Relaxed surfaces of Mg2PN3 (Cmc21)

Miller indices refer to the conventional cell with roughly a = 9.7 Å, b = 5.6 Å, c = 4.7 Å. A slab's termination, or an adsorbate's site, needn't be the most stable one. Unless it was free, the lattice is the bulk crystal's, which may come from another functional.

A (100) slab (20 Mg, 30 N and 10 P atoms), relaxed in r2SCAN with the first 20 atoms held:
60
Lattice="4.708 0 0 0 5.6532 0 0 0 36.9421" pbc="T T F"
N 2.592 1.714 14.976
N 0.238 3.939 14.976
Mg 0.004 1.887 15.197
Mg 2.358 3.766 15.197
Mg 2.358 0.94 16.883
Mg 0.004 4.714 16.883
N 0.238 1.113 17.105
N 2.592 4.54 17.105
P 4.608 1.911 18.471
N 2.94 2.205 18.471
N 0.586 3.448 18.471
P 2.254 3.742 18.471
N 0.238 1.113 19.837
N 2.592 4.54 19.837
Mg 2.358 0.94 20.059
Mg 0.004 4.714 20.059
Mg 0.004 1.887 21.745
Mg 2.358 3.766 21.745
N 2.592 1.714 21.967
N 0.238 3.939 21.967
Mg 2.309 0.918 7.268
Mg 4.663 4.736 7.268
N 0.226 1.097 7.355
N 2.58 4.556 7.355
P 4.609 1.899 8.721
N 2.94 2.211 8.744
N 0.586 3.443 8.744
P 2.255 3.754 8.721
N 0.238 1.114 10.105
N 2.592 4.54 10.105
Mg 2.364 0.943 10.343
Mg 0.01 4.71 10.343
Mg 0.007 1.886 12.016
Mg 2.361 3.767 12.016
N 2.594 1.715 12.245
N 0.24 3.938 12.245
N 0.585 0.621 13.609
P 2.254 0.916 13.61
P 4.608 4.737 13.61
N 2.939 5.032 13.609
N 0.585 0.621 23.333
P 2.254 0.916 23.332
P 4.608 4.737 23.332
N 2.939 5.032 23.333
N 2.594 1.715 24.697
N 0.24 3.938 24.697
Mg 0.007 1.886 24.926
Mg 2.361 3.767 24.926
Mg 2.364 0.943 26.599
Mg 0.01 4.71 26.599
N 0.238 1.114 26.837
N 2.592 4.54 26.837
P 4.609 1.899 28.221
N 2.94 2.211 28.198
N 0.586 3.443 28.198
P 2.255 3.754 28.221
N 0.226 1.097 29.587
N 2.58 4.556 29.587
Mg 2.309 0.918 29.674
Mg 4.663 4.736 29.674
